Relaxed structures from a DFT study of interstitial H in amorphous In-Ga-Zn oxide (In:Ga:Zn = 1:3:6)

They can include metastable forms and reference structures, such as a clean host or a free molecule. Learned potentials proposed many of the starting structures, and made any amorphous part.

A periodic cell (Ga21HIn7O84Zn42, charge -1), relaxed in r2SCAN:
155
Lattice="12.533 0 0 0 12.533 0 0 0 12.533" pbc="T T T"
Zn 12.14 8.607 0.063
Zn 10.648 2.549 0.222
Ga 12.373 5.439 0.199
Ga 5.619 9.875 0.167
O 1.614 4.923 0.349
Zn 9.783 10.309 0.398
Zn 8.243 0.61 0.451
In 8.261 4.493 0.556
Zn 2.603 11.108 0.598
O 6.215 4.947 0.757
O 3.686 7.424 0.832
O 8.159 9.458 0.939
O 11.664 10.38 0.881
O 11.401 4.159 1.1
O 11.179 0.981 1.245
O 11.993 6.999 1.225
O 8.537 2.522 1.264
Zn 4.689 0.999 1.394
Zn 2.645 5.972 1.529
O 6.675 0.306 1.665
O 1.863 9.654 1.679
O 5.199 9.971 1.945
O 3.192 12.408 1.907
O 8.783 5.666 2.243
Zn 10.373 6.666 2.243
Zn 5.479 4.265 2.374
Zn 0.229 10.345 2.475
Zn 7.23 1.917 2.626
In 3.49 8.767 2.563
O 5.092 2.419 2.684
Zn 8.044 8.862 2.724
Zn 12.067 4.049 2.927
O 3.972 5.311 2.93
Zn 6.004 11.469 2.862
Ga 11.451 0.798 3.016
Zn 0.269 7.378 3.065
O 9.917 8.378 3.093
O 2.067 6.939 3.234
O 0.337 12.174 3.178
Ga 2.168 12.363 3.414
O 9.809 0.242 3.66
O 11.599 5.887 3.672
O 1.261 4.018 3.845
O 11.41 2.445 3.901
Ga 8.063 5.868 3.941
O 7.492 10.48 3.853
O 6.49 4.917 4.043
O 7.254 7.564 3.96
O 12.527 9.123 3.984
Ga 2.501 5.298 4.109
Zn 5.29 6.481 4.118
Ga 4.256 1.838 4.243
O 5.09 0.142 4.291
O 2.477 1.408 4.309
O 4.496 8.27 4.285
O 7.711 2.252 4.402
O 2.56 10.894 4.491
Ga 8.997 11.402 4.466
Zn 9.58 2.175 4.558
Ga 10.78 8.851 4.598
Zn 1.029 2.545 5.085
In 6.396 9.037 5.329
Zn 6.555 3.364 5.449
O 9.256 5.426 5.362
Ga 11.111 5.859 5.43
Zn 1.262 9.792 5.402
O 10.073 10.287 5.473
O 4.626 3.016 5.609
Zn 6.485 12.52 5.583
Zn 3.851 11.562 5.712
O 3.226 5.558 5.759
O 11.122 7.626 5.936
Zn 3.614 7.507 6.035
O 8.315 12.11 6.029
O 5.533 10.785 6.204
O 0.043 1.263 6.335
O 5.573 7.282 6.319
O 11.809 4.647 6.543
O 2.125 8.482 6.547
O 9.527 2.71 6.583
O 6.575 1.478 6.907
O 1.9 3.281 6.903
Ga 3.634 4.033 6.883
O 7.097 4.564 6.927
Ga 8.936 4.452 6.974
O 7.699 9.397 6.968
O 0.197 10.464 6.973
O 3.564 0.387 7.062
Zn 11.443 2.716 7.061
Ga 9.16 10.712 7.283
Ga 12.192 12.216 7.305
Zn 11.597 8.805 7.353
Zn 1.978 1.405 7.546
Ga 6.092 6.012 7.476
In 8.526 1.006 7.574
Ga 4.961 1.38 7.715
O 10.407 12.216 7.788
Zn 0.723 4.575 7.886
Zn 6.316 10.669 8.005
O 4.531 5.285 8.123
Zn 1.638 9.027 8.233
O 9.974 9.326 8.308
O 4.121 2.821 8.382
Zn 8.278 8.322 8.455
O 7.96 11.591 8.634
O 0.772 0.337 8.72
O 9.416 5.057 8.678
O 12.017 3.302 8.853
O 7.062 6.787 8.88
O 12.379 8.243 9.047
O 1.539 5.848 9.07
O 5.004 9.933 9.15
O 5.455 0.453 9.335
O 9.235 1.715 9.329
H 4.557 0.022 9.447
Zn 3.366 6.021 9.535
Zn 5.083 3.814 9.683
Ga 7.996 5.458 9.812
O 2.13 9.856 9.802
O 6.997 3.903 9.937
Zn 10.346 0.205 9.956
Zn 0.286 1.951 9.974
Zn 10.771 4.249 9.982
Zn 10.963 9.427 10
Zn 0.954 11.364 9.998
Ga 0.395 6.85 10.119
Zn 5.798 8.466 10.076
Ga 3.704 10.816 10.147
O 7.766 9.107 10.166
O 11.579 11.214 10.392
Ga 8.202 2.601 10.508
O 4.189 7.405 10.517
Zn 7.989 11.041 10.54
O 2.003 2.299 10.673
Zn 2.853 0.627 11.016
O 11.814 5.615 10.965
O 4.085 4.747 11.054
Ga 5.793 0.424 11.233
O 11.413 1.42 11.172
O 9.468 3.622 11.42
O 7.269 1.421 11.471
O 8.247 6.054 11.53
Zn 2.48 3.81 11.595
O 1.031 7.744 11.599
Zn 2.829 8.364 11.697
O 10.342 8.694 11.675
O 6.346 11.246 11.655
In 8.321 8.075 11.908
O 9.277 11.889 11.854
O 1.415 12.023 11.881
O 3.852 10.05 11.95
O 4.406 1.217 12.061
O 6.173 8.169 12.129
In 5.086 6.315 12.209
In 11.922 12.242 12.335

A periodic cell (Ga21HIn7O84Zn42, charge -1), relaxed in HSE06:
155
Lattice="12.533 0 0 0 12.533 0 0 0 12.533" pbc="T T T"
Zn 12.113 8.589 0.061
Zn 10.634 2.548 0.239
Ga 12.379 5.429 0.2
Ga 5.595 9.875 0.157
O 1.618 4.927 0.349
Zn 9.793 10.315 0.348
Zn 8.216 0.608 0.432
In 8.243 4.504 0.543
Zn 2.617 11.115 0.613
O 6.207 4.965 0.742
O 3.688 7.415 0.828
O 8.197 9.432 0.932
O 11.668 10.378 0.874
O 11.427 4.143 1.101
O 11.111 0.939 1.246
O 8.517 2.541 1.238
O 11.997 6.984 1.228
Zn 4.693 1.017 1.399
Zn 2.642 5.972 1.537
O 6.677 0.307 1.67
O 1.893 9.665 1.709
O 5.198 9.971 1.933
O 3.21 12.415 1.919
O 8.783 5.655 2.233
Zn 10.384 6.64 2.253
Zn 5.473 4.28 2.365
In 3.512 8.75 2.545
Zn 0.24 10.346 2.47
Zn 7.24 1.922 2.621
O 5.105 2.432 2.689
Zn 8.066 8.86 2.724
Zn 12.077 4.035 2.936
O 3.974 5.318 2.934
Zn 6.014 11.463 2.858
Ga 11.443 0.79 3.008
Zn 0.269 7.372 3.076
O 9.919 8.339 3.115
O 0.352 12.195 3.124
O 2.065 6.929 3.236
Ga 2.172 12.379 3.413
O 9.831 0.222 3.698
O 11.606 5.875 3.683
O 1.274 4.016 3.848
O 11.41 2.429 3.889
Ga 8.071 5.87 3.932
O 7.503 10.474 3.851
O 6.504 4.919 4.027
O 7.257 7.56 3.958
O 12.519 9.126 3.98
Ga 2.507 5.296 4.109
Zn 5.301 6.478 4.131
Ga 4.272 1.839 4.242
O 5.104 0.149 4.291
O 2.494 1.421 4.3
O 4.499 8.271 4.27
O 7.721 2.248 4.398
O 2.531 10.941 4.523
Ga 8.999 11.387 4.481
Zn 9.588 2.145 4.583
Ga 10.783 8.838 4.603
Zn 1.054 2.546 5.096
In 6.401 9.025 5.32
Zn 6.565 3.372 5.429
O 9.258 5.423 5.361
Ga 11.11 5.85 5.435
Zn 1.254 9.802 5.405
O 10.064 10.262 5.477
O 4.64 3.013 5.61
Zn 6.491 12.519 5.591
Zn 3.86 11.576 5.711
O 3.231 5.553 5.754
O 11.135 7.615 5.933
Zn 3.605 7.508 6.017
O 8.321 12.102 6.035
O 5.537 10.769 6.178
O 5.575 7.27 6.295
O 0.047 1.26 6.35
O 11.813 4.644 6.545
O 2.141 8.507 6.547
O 9.526 2.701 6.599
O 6.589 1.458 6.923
O 1.913 3.28 6.912
Ga 3.644 4.03 6.88
O 7.101 4.568 6.912
Ga 8.934 4.445 6.971
O 7.692 9.388 6.957
O 0.181 10.465 6.982
O 3.578 0.399 7.066
Zn 11.445 2.718 7.077
Ga 9.153 10.708 7.288
Ga 12.181 12.217 7.322
Zn 11.575 8.801 7.355
Zn 1.977 1.392 7.546
Ga 6.094 6.009 7.462
In 8.532 0.987 7.588
Ga 4.971 1.392 7.715
O 10.398 12.204 7.79
Zn 0.728 4.57 7.893
Zn 6.305 10.653 7.981
O 4.534 5.293 8.112
Zn 1.611 9.049 8.224
O 9.962 9.325 8.312
O 4.144 2.835 8.375
Zn 8.267 8.322 8.45
O 7.946 11.579 8.623
O 0.764 0.338 8.727
O 9.41 5.056 8.671
O 12.017 3.308 8.866
O 7.068 6.774 8.861
O 12.375 8.241 9.042
O 1.537 5.86 9.072
O 5.003 9.947 9.155
O 5.444 0.472 9.341
O 9.219 1.694 9.342
H 4.554 0.044 9.441
Zn 3.37 6.016 9.528
Zn 5.09 3.823 9.686
Ga 7.996 5.458 9.805
O 2.13 9.877 9.786
O 7.005 3.906 9.931
Zn 10.313 0.195 10.03
Zn 0.275 1.95 9.987
Zn 10.768 4.267 9.984
Zn 10.97 9.437 9.992
Zn 0.953 11.376 10.019
Ga 0.396 6.856 10.119
Zn 5.782 8.473 10.077
Ga 3.699 10.826 10.148
O 7.748 9.092 10.164
O 11.583 11.216 10.427
Ga 8.2 2.604 10.508
O 4.187 7.401 10.519
Zn 7.935 11.029 10.525
O 1.992 2.312 10.681
Zn 2.857 0.651 11.029
O 11.823 5.621 10.97
O 4.091 4.757 11.052
Ga 5.773 0.438 11.233
O 11.418 1.416 11.202
O 9.455 3.633 11.415
O 7.253 1.428 11.458
O 8.243 6.064 11.519
Zn 2.494 3.813 11.604
O 1.023 7.76 11.589
Zn 2.825 8.361 11.69
O 10.332 8.686 11.654
O 6.315 11.257 11.662
O 9.239 11.882 11.814
In 8.313 8.076 11.898
O 3.839 10.046 11.947
O 1.424 12.036 11.902
O 4.411 1.253 12.071
O 6.167 8.176 12.13
In 5.082 6.328 12.203
In 11.954 12.25 12.36

A periodic cell (Ga21HIn7O84Zn42, charge -1), relaxed in r2SCAN:
155
Lattice="12.533 0 0 0 12.533 0 0 0 12.533" pbc="T T T"
Zn 12.175 8.69 0.026
Zn 2.46 1.366 0.091
Zn 10.817 2.598 0.116
Ga 12.416 5.532 0.132
Ga 5.708 9.788 0.122
O 1.671 5.171 0.225
Zn 8.148 0.624 0.361
Zn 9.787 10.368 0.358
Zn 2.844 11.189 0.482
In 8.287 4.467 0.557
O 6.253 4.936 0.787
O 3.76 7.478 0.878
O 8.193 9.439 0.916
O 11.671 10.439 0.884
O 11.458 4.222 1.022
O 11.186 1.039 1.22
O 8.412 2.487 1.231
O 12.017 7.076 1.182
Zn 4.835 0.925 1.48
Zn 2.673 6.022 1.556
O 1.965 9.762 1.552
O 6.749 0.263 1.726
O 5.129 10.071 1.84
O 2.996 0.123 1.852
O 8.845 5.636 2.232
Zn 10.407 6.68 2.197
Zn 5.459 4.213 2.353
Zn 0.327 10.383 2.413
In 3.485 8.843 2.596
Zn 7.286 1.888 2.701
O 5.126 2.379 2.743
Zn 8.099 8.841 2.708
Zn 12.064 4.069 2.873
O 3.991 5.312 2.935
Zn 6.076 11.406 2.884
Ga 11.406 0.839 2.999
Zn 0.29 7.375 3.034
O 9.95 8.367 3.082
O 0.275 12.196 3.207
O 2.096 6.976 3.264
Ga 2.097 12.432 3.422
O 11.614 5.896 3.635
O 9.768 0.279 3.656
O 1.272 4.041 3.788
O 7.53 10.431 3.838
O 11.351 2.494 3.873
Ga 8.106 5.853 3.917
O 7.28 7.532 3.921
O 0.032 9.148 3.913
O 6.535 4.893 3.998
Ga 2.516 5.307 4.12
Zn 5.305 6.459 4.095
O 5.084 0.094 4.284
Ga 4.249 1.794 4.287
O 4.542 8.273 4.262
O 2.585 10.868 4.33
O 2.455 1.409 4.413
O 7.639 2.12 4.54
Ga 8.987 11.415 4.465
Zn 9.548 2.137 4.633
Ga 10.828 8.874 4.564
Zn 0.975 2.632 5.064
In 6.424 8.964 5.312
Zn 1.282 9.815 5.33
Zn 6.529 3.428 5.391
O 9.287 5.405 5.357
Ga 11.154 5.842 5.408
O 10.115 10.312 5.437
Zn 6.436 0.022 5.649
O 4.652 3 5.617
Zn 3.871 11.435 5.63
O 3.246 5.529 5.773
O 11.185 7.629 5.888
Zn 3.608 7.485 6.042
O 8.301 12.098 6.034
O 5.561 10.707 6.16
O 12.53 1.284 6.274
O 5.571 7.183 6.283
O 11.914 4.619 6.468
O 2.223 8.614 6.512
O 9.477 2.684 6.629
O 1.928 3.257 6.904
Ga 3.657 3.945 6.893
O 7.087 4.528 6.92
O 7.796 9.306 6.898
O 0.223 10.515 6.911
O 3.459 0.208 7.002
Zn 11.415 2.746 7.042
Ga 8.921 4.449 6.971
Ga 9.218 10.688 7.25
O 6.4 1.14 7.262
Zn 1.938 1.331 7.304
Zn 11.648 8.788 7.317
Ga 12.184 12.247 7.295
Ga 6.034 5.936 7.489
In 8.467 0.948 7.636
O 10.413 12.205 7.794
Zn 6.416 10.539 7.919
Zn 0.762 4.528 7.988
Ga 4.767 0.927 8.066
Zn 1.639 9.294 8.148
O 4.527 5.1 8.168
O 10.043 9.324 8.291
Zn 8.346 8.284 8.431
O 4.118 2.557 8.555
O 9.404 5.125 8.647
O 7.982 11.491 8.62
O 0.763 0.481 8.67
O 11.889 3.361 8.822
O 1.558 6.003 8.944
O 7.011 6.744 8.885
O 5.167 9.527 8.925
O 12.511 8.421 9.011
O 9.208 1.636 9.389
H 2.683 2.822 9.546
O 2.345 10.397 9.467
O 4.885 12.288 9.549
Zn 5.119 3.703 9.713
Zn 3.296 5.804 9.679
Ga 7.992 5.44 9.812
Zn 0.359 2.078 9.899
O 7.031 3.877 9.934
Ga 4.08 10.589 9.895
Zn 10.429 0.238 9.993
O 1.909 3.211 10.008
Zn 10.753 4.361 9.992
Zn 5.901 8.173 10.04
Zn 11.063 9.537 9.966
Ga 0.473 6.971 10.059
O 7.857 9.01 10.147
Zn 1.12 11.695 10.069
O 11.72 11.297 10.41
Ga 8.164 2.538 10.544
O 4.163 7.294 10.549
Zn 8.074 10.958 10.502
O 11.83 5.763 10.903
O 11.586 1.471 11.15
O 4.141 4.63 11.117
Ga 5.671 0.197 11.185
O 7.04 1.38 11.364
O 9.473 3.562 11.419
O 8.334 6.02 11.519
O 1.085 7.965 11.494
O 10.392 8.789 11.633
O 6.486 11.13 11.649
O 3.976 10.067 11.736
Zn 2.923 8.338 11.773
O 9.298 11.952 11.801
Zn 2.559 3.617 11.914
In 8.414 8.04 11.903
O 1.52 12.235 11.94
O 6.236 8.074 12.108
O 4.285 0.582 12.232
In 5.077 6.245 12.238
In 11.997 12.277 12.364

A periodic cell (Ga21HIn7O84Zn42, charge -1), relaxed in HSE06:
155
Lattice="12.533 0 0 0 12.533 0 0 0 12.533" pbc="T T T"
Zn 12.156 8.674 0.026
Zn 2.459 1.372 0.105
Zn 10.819 2.597 0.123
Ga 12.416 5.53 0.133
Ga 5.683 9.781 0.101
O 1.667 5.189 0.211
Zn 9.8 10.365 0.33
Zn 8.127 0.628 0.355
Zn 2.861 11.208 0.495
In 8.269 4.472 0.552
O 6.246 4.949 0.77
O 3.765 7.468 0.863
O 8.236 9.399 0.914
O 11.682 10.438 0.879
O 11.478 4.214 1.023
O 11.159 1.016 1.214
O 8.384 2.501 1.217
O 12.016 7.066 1.188
Zn 4.828 0.928 1.494
Zn 2.669 6.022 1.551
O 2 9.774 1.581
O 6.742 0.26 1.73
O 5.138 10.057 1.827
O 2.998 0.134 1.878
O 8.841 5.624 2.226
Zn 10.415 6.654 2.214
Zn 5.452 4.226 2.339
Zn 0.343 10.386 2.412
In 3.512 8.818 2.569
Zn 7.278 1.888 2.697
O 5.131 2.39 2.743
Zn 8.116 8.835 2.712
Zn 12.07 4.055 2.884
O 3.99 5.318 2.929
Zn 6.088 11.39 2.876
Ga 11.396 0.832 2.991
Zn 0.288 7.371 3.046
O 9.947 8.325 3.115
O 0.28 12.21 3.182
O 2.093 6.965 3.254
Ga 2.092 12.448 3.438
O 11.623 5.885 3.649
O 9.777 0.26 3.667
O 1.282 4.041 3.79
O 7.541 10.425 3.834
O 11.342 2.48 3.86
Ga 8.11 5.856 3.911
O 7.277 7.529 3.925
O 0.024 9.148 3.911
O 6.542 4.899 3.983
Ga 2.522 5.306 4.112
Zn 5.308 6.456 4.1
O 4.54 8.271 4.247
O 5.098 0.104 4.285
Ga 4.262 1.797 4.287
O 2.472 1.423 4.418
O 2.558 10.91 4.375
O 7.648 2.13 4.53
Ga 8.99 11.405 4.474
Zn 9.551 2.121 4.642
Ga 10.832 8.864 4.572
Zn 1.008 2.643 5.083
In 6.426 8.953 5.308
Zn 1.274 9.822 5.337
Zn 6.536 3.439 5.374
O 9.287 5.407 5.358
Ga 11.153 5.838 5.415
O 10.109 10.297 5.438
O 4.664 2.999 5.617
Zn 3.88 11.456 5.637
Zn 6.441 0.02 5.658
O 3.257 5.525 5.758
O 11.197 7.622 5.891
Zn 3.595 7.486 6.028
O 8.308 12.096 6.036
O 5.567 10.694 6.138
O 0.005 1.288 6.291
O 5.565 7.189 6.278
O 11.915 4.62 6.474
O 2.216 8.616 6.514
O 9.473 2.682 6.64
O 1.942 3.259 6.909
Ga 3.67 3.941 6.889
O 7.088 4.544 6.905
O 7.795 9.299 6.887
O 0.211 10.522 6.919
O 3.473 0.22 7.016
Ga 8.916 4.446 6.969
Zn 11.413 2.753 7.051
O 6.413 1.116 7.282
Zn 1.94 1.327 7.319
Zn 11.642 8.788 7.322
Ga 9.22 10.687 7.25
Ga 12.179 12.254 7.307
Ga 6.032 5.941 7.479
In 8.474 0.932 7.646
O 10.408 12.205 7.787
Zn 6.419 10.53 7.895
Zn 0.768 4.52 8.005
Ga 4.776 0.936 8.077
Zn 1.629 9.303 8.148
O 4.528 5.106 8.154
O 10.04 9.325 8.288
Zn 8.346 8.285 8.423
O 4.132 2.566 8.55
O 9.391 5.127 8.643
O 7.985 11.477 8.61
O 0.758 0.481 8.679
O 11.88 3.366 8.833
O 7.008 6.738 8.876
O 5.174 9.55 8.933
O 1.552 6.012 8.953
O 12.509 8.42 9.011
O 9.184 1.619 9.401
H 2.682 2.839 9.527
O 2.35 10.416 9.452
O 4.873 12.304 9.565
Zn 5.118 3.714 9.715
Zn 3.3 5.812 9.667
Ga 7.984 5.44 9.809
Zn 0.359 2.084 9.902
O 7.031 3.878 9.93
Ga 4.077 10.604 9.891
Zn 10.413 0.244 10.04
O 1.908 3.23 9.977
Zn 10.742 4.377 9.992
Zn 5.898 8.179 10.028
Zn 11.07 9.544 9.96
Ga 0.469 6.976 10.064
O 7.857 8.996 10.143
Zn 1.116 11.693 10.081
O 11.716 11.301 10.43
Ga 8.152 2.539 10.547
O 4.167 7.298 10.542
Zn 8.05 10.946 10.492
O 11.828 5.771 10.909
O 4.146 4.65 11.112
Ga 5.661 0.192 11.198
O 11.597 1.47 11.166
O 7.018 1.386 11.36
O 9.457 3.563 11.422
O 8.332 6.024 11.512
O 1.079 7.979 11.487
O 10.388 8.781 11.615
O 6.474 11.122 11.646
O 3.967 10.064 11.724
Zn 2.921 8.333 11.761
O 9.274 11.945 11.788
Zn 2.555 3.625 11.906
In 8.413 8.037 11.89
O 1.516 12.229 11.954
O 6.235 8.076 12.1
In 5.078 6.255 12.222
O 4.278 0.53 12.257
In 12.014 12.278 12.377
